Relaxed surfaces of KP3Ni4 (P4/mmm)

Miller indices refer to the conventional cell with roughly a = 3.8 Å, c = 8.7 Å. A slab's termination, or an adsorbate's site, needn't be the most stable one. Unless it was free, the lattice is the bulk crystal's, which may come from another functional.

A (001) slab (4 K, 16 Ni and 12 P atoms), relaxed in r2SCAN:
32
Lattice="5.1562 0 0 0 5.1562 0 0 0 34.5077" pbc="T T F"
K 0 0 8.11
P 2.578 0 9.898
P 0 2.578 9.898
Ni 1.289 1.289 11.179
Ni 3.867 1.289 11.179
Ni 1.289 3.867 11.179
Ni 3.867 3.867 11.179
P 0 0 12.515
P 2.578 2.578 12.512
Ni 1.289 1.289 13.849
Ni 3.867 1.289 13.849
Ni 1.289 3.867 13.849
Ni 3.867 3.867 13.849
P 2.578 0 15.119
P 0 2.578 15.119
K 0 0 17.254
K 2.578 2.578 17.254
P 2.578 0 19.388
P 0 2.578 19.388
Ni 1.289 1.289 20.659
Ni 3.867 1.289 20.659
Ni 1.289 3.867 20.659
Ni 3.867 3.867 20.659
P 0 0 21.995
P 2.578 2.578 21.992
Ni 1.289 1.289 23.329
Ni 3.868 1.289 23.329
Ni 1.289 3.868 23.329
Ni 3.868 3.868 23.329
P 2.578 0 24.609
P 0 2.578 24.609
K 2.578 2.578 26.397
